Relaxed structures: Fm-3m Au(111) on P4/mmm PdHg(101)

4 cells of Au(111) on 2 of PdHg(101), with [10-1] along [1-1-1]; the film is strained by +4.2% and −3.6% in the plane and −0.4% along its normal. The learned potential PET-MAD placed the film on the substrate, for up to three pairs of terminations. DFT then relaxed up to 6 Å on each side of the interface, with the rest of the substrate held and the rest of the film rigid, and the same atoms of each slab alone.

The interface (20 Au, 10 Hg and 10 Pd atoms), relaxed in r2SCAN+rVV10:
40
Lattice="3.0299 4.8528 0 -3.0299 4.8528 0 0 0 34.56" pbc="T T F"
Hg -1.522 4.413 6.559
Hg 1.507 4.413 6.559
Pd -0.007 2.018 6.833
Pd -0.007 6.87 6.833
Pd -0.001 3.997 9.074
Hg -1.519 6.392 9.093
Hg 1.511 6.392 9.093
Pd -0.001 8.85 9.074
Pd 0 1.069 11.423
Hg -1.515 3.496 11.423
Hg 1.515 3.496 11.423
Pd 0 5.922 11.423
Pd 0.002 3.057 13.76
Hg -1.513 5.485 13.789
Hg 1.517 5.485 13.79
Pd 0.003 7.91 13.76
Pd 0.006 0.242 16.142
Hg -1.511 2.684 16.114
Hg 1.519 2.687 16.114
Pd 0.002 5.095 16.141
Au 0.006 1.929 18.493
Au -1.509 4.382 18.472
Au 1.519 4.384 18.471
Au 0.004 6.784 18.493
Au 0.005 3.639 20.818
Au -1.51 6.065 20.846
Au 1.52 6.065 20.845
Au 0.005 8.492 20.817
Au 0.006 0.465 23.157
Au -1.509 2.891 23.157
Au 1.521 2.891 23.157
Au 0.006 5.318 23.157
Au 0.007 2.102 25.515
Au -1.508 4.529 25.515
Au 1.522 4.529 25.515
Au 0.007 6.955 25.515
Au 0.009 3.739 27.932
Au -1.506 6.166 27.932
Au 1.524 6.166 27.932
Au 0.009 8.592 27.932

The slab of P4/mmm PdHg(101) alone (10 Hg and 10 Pd atoms), relaxed in r2SCAN+rVV10:
20
Lattice="3.0299 4.8528 0 -3.0299 4.8528 0 0 0 23.04" pbc="T T F"
Hg -1.522 4.413 6.654
Hg 1.507 4.413 6.654
Pd -0.007 2.018 6.928
Pd -0.007 6.87 6.928
Pd -0.001 3.997 9.169
Hg -1.519 6.392 9.188
Hg 1.511 6.392 9.188
Pd -0.001 8.85 9.169
Pd 0 1.069 11.518
Hg -1.515 3.496 11.518
Hg 1.515 3.496 11.518
Pd 0 5.922 11.518
Hg -1.513 5.465 13.84
Hg 1.516 5.466 13.839
Pd 0.002 3.014 13.862
Pd 0.001 7.867 13.862
Pd 0.002 0.105 16.081
Pd 0.003 4.957 16.081
Hg -1.513 2.552 16.349
Hg 1.517 2.551 16.349

The strained slab of Fm-3m Au(111) alone (20 Au atoms), relaxed in r2SCAN+rVV10:
20
Lattice="3.0299 4.8528 0 -3.0299 4.8528 0 0 0 23.04" pbc="T T F"
Au 0.008 1.903 6.847
Au -1.507 4.329 6.847
Au 1.525 4.328 6.847
Au 0.01 6.754 6.847
Au 0.008 3.624 9.199
Au -1.507 6.05 9.199
Au 1.522 6.051 9.199
Au 0.007 8.477 9.199
Au 0.006 0.463 11.521
Au -1.508 2.89 11.521
Au 1.521 2.89 11.521
Au 0.006 5.316 11.521
Au 0.008 2.1 13.879
Au -1.507 4.527 13.879
Au 1.523 4.527 13.879
Au 0.008 6.953 13.879
Au 0.009 3.738 16.296
Au -1.506 6.164 16.296
Au 1.524 6.164 16.296
Au 0.009 8.591 16.296
